Relaxed surfaces of ScPdSn (P-62c)

Miller indices refer to the conventional cell with roughly a = 7.5 Å, c = 7.2 Å. A slab's termination, or an adsorbate's site, needn't be the most stable one. Unless it was free, the lattice is the bulk crystal's, which may come from another functional.

A (0001) slab with Sn5 beyond the crystal's formula (9 Pd, 9 Sc and 14 Sn atoms), relaxed in r2SCAN:
32
Lattice="7.4908 0 0 -3.7454 6.4873 0 0 0 26.1444" pbc="T T F"
Sn 1.912 0.119 7.434
Sn 6.431 1.596 7.434
Sn 2.893 4.771 7.434
Pd 3.745 2.162 7.801
Sn 0 4.325 7.987
Pd 0 0 9.509
Sc 4.582 0.217 9.521
Sc 1.642 2.411 9.521
Sc 5.012 3.86 9.521
Pd 0 4.325 10.972
Sn -1.008 1.815 11.278
Sn 2.678 4.707 11.278
Sn -1.67 6.453 11.278
Pd 3.745 2.162 11.524
Pd 0 0 13.072
Sc 1.386 2.619 13.072
Sc -2.17 3.977 13.072
Sc 0.784 6.378 13.072
Pd 3.745 2.162 14.62
Sn -1.008 1.815 14.867
Sn 2.678 4.707 14.867
Sn -1.67 6.453 14.867
Pd 0 4.325 15.172
Pd 0 0 16.636
Sc 4.582 0.217 16.624
Sc 1.642 2.411 16.624
Sc 5.012 3.86 16.624
Sn 0 4.325 18.157
Pd 3.745 2.162 18.343
Sn 1.912 0.119 18.71
Sn 6.431 1.596 18.71
Sn 2.893 4.771 18.71

A (0001) slab with Sn10 beyond the crystal's formula (18 Pd, 18 Sc and 28 Sn atoms), relaxed in r2SCAN:
64
Lattice="7.4908 0 0 0 12.9745 0 0 0 26.1444" pbc="T T F"
Sn 6.697 1.442 7.068
Sn 2.877 5.105 7.172
Sn 3.757 2.22 7.312
Sn 2.029 12.882 7.497
Sn 5.741 6.545 7.565
Sn 2.643 8.318 7.772
Sn 6.365 11.175 7.824
Sn 7.481 4.204 7.954
Pd 7.446 8.674 8.084
Pd 3.712 10.81 8.072
Pd 0.016 0.124 9.447
Sc 4.542 0.124 9.492
Pd 3.73 6.378 9.536
Sc 0.899 6.524 9.503
Sc 5.154 8.902 9.482
Sc 1.429 10.562 9.468
Sc 1.666 2.456 9.575
Sc 5.013 3.829 9.574
Pd 7.483 4.285 10.98
Pd 3.738 10.836 11.137
Sn 5.834 6.454 11.239
Sn 2.703 8.31 11.246
Pd 7.478 8.648 11.175
Sn 6.438 11.188 11.167
Sn 2.055 0.008 11.31
Sn 6.456 1.777 11.291
Sn 2.671 4.703 11.388
Pd 3.746 2.169 11.562
Sc 1.344 2.58 13.072
Sc 5.373 3.993 13.072
Sc 0.753 6.532 13.072
Pd 3.785 6.549 13.072
Sc 5.25 9.091 13.072
Sc 1.448 10.394 13.072
Sc 4.557 12.828 13.072
Pd 7.456 12.914 13.072
Pd 3.746 2.169 14.582
Sn 2.055 0.008 14.834
Sn 2.671 4.703 14.756
Sn 6.456 1.777 14.853
Sn 5.834 6.454 14.906
Sn 2.703 8.31 14.899
Pd 7.478 8.648 14.969
Pd 3.738 10.836 15.007
Sn 6.438 11.188 14.978
Pd 7.483 4.285 15.165
Sc 1.666 2.456 16.569
Sc 5.013 3.829 16.57
Pd 3.73 6.378 16.609
Sc 0.899 6.524 16.641
Pd 0.016 0.124 16.698
Sc 4.542 0.124 16.652
Sc 5.154 8.902 16.662
Sc 1.429 10.562 16.677
Pd 7.446 8.674 18.06
Pd 3.712 10.81 18.072
Sn 7.481 4.204 18.19
Sn 6.365 11.175 18.32
Sn 2.643 8.318 18.372
Sn 5.741 6.545 18.579
Sn 2.029 12.882 18.648
Sn 3.757 2.22 18.832
Sn 2.877 5.105 18.973
Sn 6.697 1.442 19.076

A (0001) slab with Sc2Sn14 beyond the crystal's formula (16 Pd, 18 Sc and 30 Sn atoms), relaxed in r2SCAN:
64
Lattice="7.4908 0 0 0 12.9745 0 0 0 26.1444" pbc="T T F"
Sn 6.557 1.516 6.971
Sn 1.812 12.933 6.989
Sn 2.864 4.991 7.142
Sn 6.576 11.159 7.342
Sn 3.727 2.163 7.537
Sn 5.716 6.586 7.54
Sn 2.691 8.204 7.551
Pd 0.014 8.634 7.905
Sn 7.487 4.251 7.961
Sn 3.741 10.885 7.993
Pd 0.005 0.028 9.246
Sc 1.558 2.37 9.545
Pd 3.729 6.45 9.508
Sc 0.873 6.621 9.537
Sc 5.34 8.935 9.526
Sc 1.272 10.446 9.517
Sc 4.629 0.183 9.554
Sc 5.045 3.885 9.572
Pd 0.001 4.305 10.986
Pd 3.741 10.84 11.019
Sn 6.517 1.747 11.214
Sn 6.45 11.267 11.206
Sn 2.01 12.948 11.216
Sn 2.684 4.685 11.314
Sn 5.817 6.462 11.277
Sn 2.731 8.316 11.275
Pd 7.483 8.67 11.435
Pd 3.756 2.147 11.501
Sc 1.382 2.555 13.072
Sc 5.361 3.917 13.072
Sc 0.778 6.397 13.072
Pd 3.752 6.503 13.072
Sc 5.149 9.165 13.072
Sc 1.541 10.505 13.072
Sc 4.515 12.869 13.072
Pd 7.48 12.967 13.072
Pd 3.756 2.147 14.643
Pd 7.483 8.67 14.709
Sn 2.684 4.685 14.831
Sn 6.517 1.747 14.931
Sn 5.817 6.462 14.867
Sn 2.731 8.316 14.869
Sn 6.45 11.267 14.939
Sn 2.01 12.948 14.929
Pd 3.741 10.84 15.125
Pd 0.001 4.305 15.158
Sc 4.629 0.183 16.591
Sc 1.558 2.37 16.599
Sc 5.045 3.885 16.573
Pd 3.729 6.45 16.636
Sc 0.873 6.621 16.607
Sc 5.34 8.935 16.618
Sc 1.272 10.446 16.627
Pd 0.005 0.028 16.899
Sn 7.487 4.251 18.183
Pd 0.014 8.634 18.239
Sn 3.741 10.885 18.152
Sn 3.727 2.163 18.608
Sn 5.716 6.586 18.604
Sn 2.691 8.204 18.593
Sn 6.576 11.159 18.802
Sn 2.864 4.991 19.003
Sn 6.557 1.516 19.174
Sn 1.812 12.933 19.155

A (0001) slab with Pd2Sn3 beyond the crystal's formula (11 Pd, 9 Sc and 12 Sn atoms), relaxed in r2SCAN:
32
Lattice="7.4908 0 0 -3.7454 6.4873 0 0 0 26.1444" pbc="T T F"
Sn -0.966 1.68 7.653
Sn 2.774 4.81 7.653
Sn -1.807 6.484 7.653
Pd 3.745 2.162 8.025
Pd 0 4.325 8.033
Sc 4.579 0.004 9.471
Sc 1.459 2.52 9.471
Sc 5.198 3.964 9.471
Pd 0 0 9.659
Pd 3.745 2.162 11.2
Pd 0 4.325 11.184
Sn 2.101 0 11.309
Sn -1.05 1.82 11.309
Sn 2.695 4.668 11.309
Pd 0 0 13.072
Sc 1.471 2.562 13.072
Sc -2.262 3.932 13.072
Sc 0.791 6.48 13.072
Sn 2.101 0 14.836
Sn -1.05 1.82 14.836
Sn 2.695 4.668 14.836
Pd 3.745 2.162 14.944
Pd 0 4.325 14.96
Pd 0 0 16.486
Sc 4.579 0.004 16.673
Sc 1.459 2.52 16.673
Sc 5.198 3.964 16.673
Pd 3.745 2.162 18.119
Pd 0 4.325 18.111
Sn -0.966 1.68 18.491
Sn 2.774 4.81 18.491
Sn -1.807 6.484 18.491

A (0001) slab with Pd2Sn8 beyond the crystal's formula (20 Pd, 18 Sc and 26 Sn atoms), relaxed in r2SCAN:
64
Lattice="7.4908 0 0 0 12.9745 0 0 0 26.1444" pbc="T T F"
Sn 6.528 1.517 7.421
Sn 2.929 4.858 7.413
Sn 1.934 0.025 7.591
Sn 5.722 6.599 7.593
Sn 2.681 8.233 7.677
Pd 3.755 2.151 7.819
Sn 6.454 11.198 7.781
Sn 7.489 4.276 7.958
Pd 3.721 10.835 8.04
Pd 7.482 8.676 8.076
Sc 4.537 0.098 9.447
Sc 1.657 2.454 9.536
Sc 5.013 3.812 9.526
Sc 0.908 6.566 9.521
Sc 5.148 8.965 9.47
Sc 1.459 10.514 9.471
Pd 0.008 0.074 9.607
Pd 3.742 6.422 9.586
Pd 7.482 4.307 11.005
Pd 3.746 10.824 11.142
Sn 5.849 6.471 11.249
Pd 0.004 8.648 11.183
Sn 6.442 11.157 11.217
Sn 2.084 0 11.344
Sn 6.428 1.81 11.328
Sn 2.716 8.308 11.285
Sn 2.672 4.696 11.375
Pd 3.734 2.172 11.534
Sc 1.334 2.599 13.072
Sc 5.352 4.024 13.072
Sc 0.762 6.512 13.072
Pd 3.787 6.531 13.072
Sc 5.258 9.073 13.072
Sc 1.452 10.393 13.072
Sc 4.563 12.832 13.072
Pd 7.456 12.929 13.072
Pd 3.734 2.172 14.61
Sn 2.084 0 14.801
Sn 6.428 1.81 14.816
Sn 2.672 4.696 14.77
Sn 5.849 6.471 14.896
Sn 2.716 8.308 14.859
Sn 6.442 11.157 14.927
Pd 0.004 8.648 14.961
Pd 3.746 10.824 15.002
Pd 7.482 4.307 15.14
Pd 0.008 0.074 16.537
Sc 1.657 2.454 16.609
Sc 5.013 3.812 16.618
Pd 3.742 6.422 16.559
Sc 0.908 6.566 16.624
Sc 4.537 0.098 16.698
Sc 5.148 8.965 16.674
Sc 1.459 10.514 16.673
Pd 7.482 8.676 18.068
Pd 3.721 10.835 18.104
Sn 7.489 4.276 18.187
Pd 3.755 2.151 18.325
Sn 6.454 11.198 18.363
Sn 2.681 8.233 18.467
Sn 1.934 0.025 18.554
Sn 5.722 6.599 18.552
Sn 6.528 1.517 18.723
Sn 2.929 4.858 18.732

A (0001) slab with Pd2Sn8 beyond the crystal's formula (20 Pd, 18 Sc and 26 Sn atoms), relaxed in r2SCAN:
64
Lattice="7.4908 0 0 0 12.9745 0 0 0 26.1444" pbc="T T F"
Sn 3.777 2.16 7.099
Sn 2.68 4.883 7.526
Sn 1.931 12.852 7.543
Sn 6.722 1.725 7.567
Sn 5.765 6.413 7.732
Sn 2.722 8.286 7.725
Sn 6.413 11.248 7.764
Pd 0.003 4.297 8.09
Pd 7.467 8.649 8.066
Pd 3.737 10.834 8.082
Sc 4.522 0.113 9.485
Sc 1.592 2.542 9.516
Sc 5.129 3.862 9.489
Sc 0.871 6.484 9.478
Sc 5.177 8.946 9.476
Sc 1.428 10.492 9.483
Pd 0.025 0.056 9.599
Pd 3.719 6.432 9.594
Pd 0.004 4.304 11.103
Pd 3.734 10.829 11.131
Pd 7.483 8.646 11.191
Sn 6.43 11.165 11.228
Sn 2.084 0.015 11.335
Sn 6.425 1.802 11.31
Sn 5.838 6.468 11.252
Sn 2.703 8.305 11.276
Sn 2.708 4.675 11.361
Pd 3.742 2.161 11.538
Sc 1.356 2.584 13.072
Sc 5.324 4.01 13.072
Sc 0.762 6.5 13.072
Pd 3.766 6.526 13.072
Sc 5.229 9.071 13.072
Sc 1.468 10.4 13.072
Sc 4.562 12.84 13.072
Pd 7.465 12.938 13.072
Pd 3.742 2.161 14.607
Sn 2.084 0.015 14.809
Sn 6.425 1.802 14.834
Sn 2.708 4.675 14.783
Sn 5.838 6.468 14.893
Sn 2.703 8.305 14.869
Sn 6.43 11.165 14.916
Pd 0.004 4.304 15.041
Pd 7.483 8.646 14.953
Pd 3.734 10.829 15.013
Pd 0.025 0.056 16.545
Sc 1.592 2.542 16.629
Pd 3.719 6.432 16.55
Sc 4.522 0.113 16.659
Sc 5.129 3.862 16.655
Sc 0.871 6.484 16.666
Sc 5.177 8.946 16.669
Sc 1.428 10.492 16.662
Pd 0.003 4.297 18.055
Pd 7.467 8.649 18.078
Pd 3.737 10.834 18.063
Sn 5.765 6.413 18.412
Sn 2.722 8.286 18.419
Sn 6.413 11.248 18.38
Sn 6.722 1.725 18.577
Sn 2.68 4.883 18.619
Sn 1.931 12.852 18.602
Sn 3.777 2.16 19.045

A (0001) slab with Sc2Sn14 beyond the crystal's formula (16 Pd, 18 Sc and 30 Sn atoms), relaxed in r2SCAN:
64
Lattice="7.4908 0 0 0 12.9745 0 0 0 26.1444" pbc="T T F"
Sn 6.699 1.525 7.049
Sn 0.022 8.661 7.044
Sn 2.725 4.96 7.083
Sn 5.559 6.411 7.142
Sn 3.76 2.187 7.348
Sn 2.05 12.822 7.579
Sn 2.83 8.362 7.749
Sn 6.331 11.28 7.699
Sn 7.462 4.288 8.018
Pd 3.747 10.828 8.149
Pd 7.487 0.098 9.424
Pd 3.758 6.375 9.353
Sc 4.575 0.133 9.532
Sc 0.802 6.689 9.505
Sc 5.323 8.911 9.488
Sc 1.369 10.437 9.515
Sc 1.642 2.453 9.556
Sc 5.013 3.843 9.566
Pd 7.481 4.33 10.954
Pd 3.751 10.813 11.1
Sn 5.777 6.461 11.228
Sn 2.727 8.264 11.197
Sn 6.462 11.178 11.213
Sn 6.486 1.794 11.288
Sn 2.687 4.748 11.274
Sn 2.057 12.971 11.27
Pd 7.483 8.629 11.536
Pd 3.751 2.178 11.555
Sc 1.391 2.632 13.072
Sc 5.326 4.001 13.072
Sc 0.766 6.409 13.072
Pd 3.743 6.521 13.072
Sc 5.133 9.083 13.072
Sc 1.546 10.438 13.072
Sc 4.549 12.845 13.072
Pd 7.483 12.941 13.072
Pd 3.751 2.178 14.59
Pd 7.483 8.629 14.608
Sn 6.486 1.794 14.856
Sn 2.687 4.748 14.871
Sn 5.777 6.461 14.917
Sn 2.727 8.264 14.947
Sn 6.462 11.178 14.932
Sn 2.057 12.971 14.874
Pd 3.751 10.813 15.044
Pd 7.481 4.33 15.19
Sc 4.575 0.133 16.612
Sc 1.642 2.453 16.589
Sc 5.013 3.843 16.579
Sc 0.802 6.689 16.64
Sc 1.369 10.437 16.629
Pd 7.487 0.098 16.72
Sc 5.323 8.911 16.656
Pd 3.758 6.375 16.791
Pd 3.747 10.828 17.996
Sn 7.462 4.288 18.127
Sn 2.83 8.362 18.396
Sn 6.331 11.28 18.446
Sn 2.05 12.822 18.565
Sn 3.76 2.187 18.797
Sn 5.559 6.411 19.002
Sn 6.699 1.525 19.095
Sn 2.725 4.96 19.061
Sn 0.022 8.661 19.1

A (0001) slab with Pd2Sn4 beyond the crystal's formula (22 Pd, 20 Sc and 24 Sn atoms), relaxed in r2SCAN:
66
Lattice="7.4908 0 0 0 12.9745 0 0 0 29.2822" pbc="T T F"
Sc 4.477 0.001 8.02
Sn 6.533 1.789 9.14
Sn 6.533 11.188 9.143
Sn 1.848 0.004 9.206
Sn 2.728 4.594 9.34
Sn 5.879 6.49 9.284
Sn 2.722 8.382 9.344
Pd 3.739 2.067 9.621
Pd 0.022 4.324 9.616
Pd 0.019 8.655 9.62
Pd 3.739 10.913 9.624
Sc 5.228 3.953 11.025
Sc 0.901 6.485 11.027
Pd 3.78 6.488 11.03
Sc 5.224 9.025 11.026
Sc 1.39 2.481 11.062
Sc 1.39 10.502 11.062
Sc 4.558 0.004 11.16
Pd 7.432 0.003 11.158
Pd 3.728 2.161 12.814
Pd 0.014 4.333 12.777
Sn 2.732 4.698 12.791
Sn 5.827 6.489 12.811
Sn 2.731 8.28 12.787
Pd 0.014 8.645 12.763
Pd 3.728 10.817 12.82
Sn 2.047 0.002 12.897
Sn 6.433 1.824 12.908
Sn 6.433 11.153 12.905
Sc 4.517 0.001 14.641
Pd 7.472 0 14.641
Sc 1.484 2.628 14.641
Sc 5.203 3.993 14.641
Sc 0.805 6.496 14.641
Pd 3.746 6.491 14.641
Sc 5.208 8.985 14.641
Sc 1.478 10.344 14.641
Sn 2.047 0.002 16.385
Sn 6.433 1.824 16.374
Sn 6.433 11.153 16.378
Pd 3.728 2.161 16.468
Pd 0.014 4.333 16.505
Sn 2.732 4.698 16.492
Sn 5.827 6.489 16.472
Sn 2.731 8.28 16.495
Pd 0.014 8.645 16.52
Pd 3.728 10.817 16.462
Sc 4.558 0.004 18.122
Pd 7.432 0.003 18.125
Sc 1.39 2.481 18.22
Sc 1.39 10.502 18.22
Sc 5.228 3.953 18.257
Sc 0.901 6.485 18.255
Pd 3.78 6.488 18.252
Sc 5.224 9.025 18.257
Pd 3.739 2.067 19.661
Pd 0.022 4.324 19.666
Pd 0.019 8.655 19.662
Pd 3.739 10.913 19.658
Sn 2.728 4.594 19.942
Sn 2.722 8.382 19.938
Sn 5.879 6.49 19.998
Sn 1.848 0.004 20.077
Sn 6.533 1.789 20.142
Sn 6.533 11.188 20.139
Sc 4.477 0.001 21.262

A (0001) slab with Sc2Sn5 beyond the crystal's formula (10 Pd, 12 Sc and 15 Sn atoms), relaxed in r2SCAN:
37
Lattice="7.4908 0 0 -3.7454 6.4873 0 0 0 29.2822" pbc="T T F"
Sn 1.777 0.113 7.909
Sn 6.504 1.483 7.909
Sn 2.955 4.891 7.909
Pd 3.745 2.162 8.016
Sc 1.374 2.756 9.315
Sc -2.045 3.919 9.315
Sc 0.671 6.299 9.315
Pd 3.745 2.162 10.939
Sn 2.018 0.029 10.981
Sn 6.457 1.733 10.981
Sn 2.761 4.725 10.981
Pd 0 4.325 11.295
Pd 0 0 12.726
Sc 4.526 0.087 12.839
Sc 1.558 2.524 12.839
Sc 5.152 3.876 12.839
Pd 0 4.325 14.375
Sn 2 0 14.641
Sn -1 1.732 14.641
Sn 2.745 4.755 14.641
Pd 3.745 2.162 14.907
Sc 1.407 2.611 16.443
Sc -2.187 3.963 16.443
Sc 0.78 6.4 16.443
Pd 0 0 16.556
Pd 3.745 2.162 17.987
Sn -0.984 1.762 18.301
Pd 0 4.325 18.343
Sn 2.712 4.754 18.301
Sn -1.727 6.459 18.301
Sc 4.417 0.188 19.967
Sc 1.7 2.568 19.967
Sc 5.12 3.731 19.967
Pd 0 4.325 21.266
Sn -0.791 1.596 21.374
Sn 2.759 5.005 21.374
Sn -1.968 6.374 21.374

A (0001) slab with Sc2Sn9 beyond the crystal's formula (7 Pd, 9 Sc and 16 Sn atoms), relaxed in r2SCAN:
32
Lattice="7.4908 0 0 -3.7454 6.4873 0 0 0 26.1444" pbc="T T F"
Sn -0.897 1.645 7.035
Sn 2.769 4.888 7.035
Sn -1.872 6.441 7.035
Sn 3.745 2.162 7.648
Sn 0 4.325 7.948
Pd 0 0 9.214
Sc 4.65 0.103 9.557
Sc 1.51 2.409 9.557
Sc 5.076 3.975 9.557
Pd 0 4.325 11.034
Sn -0.983 1.744 11.21
Sn 2.726 4.764 11.21
Sn -1.743 6.466 11.21
Pd 3.745 2.162 11.41
Pd 0 0 13.072
Sc 1.419 2.618 13.072
Sc -2.188 3.949 13.072
Sc 0.769 6.408 13.072
Pd 3.745 2.162 14.734
Sn -0.983 1.744 14.934
Sn 2.726 4.764 14.934
Sn -1.743 6.466 14.934
Pd 0 4.325 15.111
Sc 4.65 0.103 16.588
Sc 1.51 2.409 16.588
Sc 5.076 3.975 16.588
Pd 0 0 16.93
Sn 0 4.325 18.196
Sn 3.745 2.162 18.497
Sn -0.897 1.645 19.109
Sn 2.769 4.888 19.109
Sn -1.872 6.441 19.109

A (0001) slab with Sc4Sn7 beyond the crystal's formula (8 Pd, 12 Sc and 15 Sn atoms), relaxed in r2SCAN:
35
Lattice="7.4908 0 0 -3.7454 6.4873 0 0 0 29.2822" pbc="T T F"
Sn 1.736 0.007 7.974
Sn 6.617 1.5 7.974
Sn 2.884 4.981 7.974
Sc 1.539 2.693 9.325
Sc -2.183 3.808 9.325
Sc 0.644 6.474 9.325
Sn -1.011 1.757 10.997
Sn 2.729 4.733 10.997
Sn -1.718 6.484 10.997
Pd 3.745 2.162 11.155
Pd 0 4.325 11.21
Pd 0 0 12.704
Sc 4.548 0.018 12.854
Sc 1.487 2.54 12.854
Sc 5.201 3.929 12.854
Sn 1.982 0 14.641
Sn -0.991 1.717 14.641
Pd 0 4.325 14.582
Sn 2.754 4.771 14.641
Pd 3.745 2.162 14.7
Sc 1.456 2.558 16.428
Sc -2.258 3.948 16.428
Sc 0.802 6.469 16.428
Pd 0 0 16.578
Pd 3.745 2.162 18.072
Pd 0 4.325 18.128
Sn 2.027 0.003 18.286
Sn 6.475 1.754 18.286
Sn 2.734 4.73 18.286
Sc 4.389 0.013 19.957
Sc 1.562 2.679 19.957
Sc 5.285 3.795 19.957
Sn -0.862 1.507 21.309
Sn 2.872 4.988 21.309
Sn -2.01 6.48 21.309

A (0001) slab with Sn beyond the crystal's formula (11 Pd, 11 Sc and 12 Sn atoms), relaxed in r2SCAN:
34
Lattice="7.4908 0 0 -3.7454 6.4873 0 0 0 29.2822" pbc="T T F"
Sc 5.192 3.976 8.051
Sn 2.092 0.123 9.136
Sn 2.584 4.732 9.135
Sn 6.533 1.648 9.179
Pd 3.815 2.216 9.578
Pd -0.091 4.286 9.584
Sc 1.469 2.508 11.013
Sc 0.83 6.466 11.014
Pd 3.759 6.453 11.049
Sc 5.201 3.951 11.161
Sn 2.066 0.008 12.839
Sn 6.472 1.753 12.845
Pd 3.752 2.158 12.848
Pd -0.009 4.312 12.838
Sn 2.697 4.697 12.84
Sc 1.477 2.545 14.641
Sc 5.221 3.927 14.641
Sc 0.794 6.47 14.641
Pd 3.749 6.47 14.641
Sn 2.066 0.008 16.443
Sn 6.472 1.753 16.437
Pd 3.752 2.158 16.434
Pd -0.009 4.312 16.444
Sn 2.697 4.697 16.442
Sc 5.201 3.951 18.121
Pd 3.759 6.453 18.233
Sc 1.469 2.508 18.269
Sc 0.83 6.466 18.268
Pd 3.815 2.216 19.705
Pd -0.091 4.286 19.699
Sn 2.092 0.123 20.146
Sn 6.533 1.648 20.104
Sn 2.584 4.732 20.147
Sc 5.192 3.976 21.231

A (0001) slab with Pd4Sn9 beyond the crystal's formula (10 Pd, 6 Sc and 15 Sn atoms), relaxed in r2SCAN:
31
Lattice="7.4908 0 0 -3.7454 6.4873 0 0 0 25.6866" pbc="T T F"
Sn 4.744 0.096 7.399
Sn 1.456 2.331 7.399
Sn 5.036 4.061 7.399
Pd 0 0 7.631
Pd 0 4.325 9.036
Sn 2.117 0.005 9.281
Sn 6.428 1.831 9.281
Sn 2.691 4.651 9.281
Pd 3.745 2.162 9.428
Pd 0 0 11.108
Sc 1.372 2.569 11.062
Sc -2.207 4.014 11.062
Sc 0.834 6.391 11.062
Pd 3.745 2.162 12.537
Sn 2.107 0 12.843
Sn -1.054 1.825 12.843
Sn 2.692 4.662 12.843
Pd 0 4.325 13.149
Pd 0 0 14.579
Sc 4.58 0.096 14.624
Sc 1.539 2.473 14.624
Sc 5.118 3.918 14.624
Pd 0 4.325 16.258
Sn -1.054 1.836 16.406
Sn 2.682 4.656 16.406
Sn -1.628 6.482 16.406
Pd 3.745 2.162 16.651
Pd 0 0 18.056
Sn 1.29 2.426 18.288
Sn -2.289 4.157 18.288
Sn 0.999 6.392 18.288
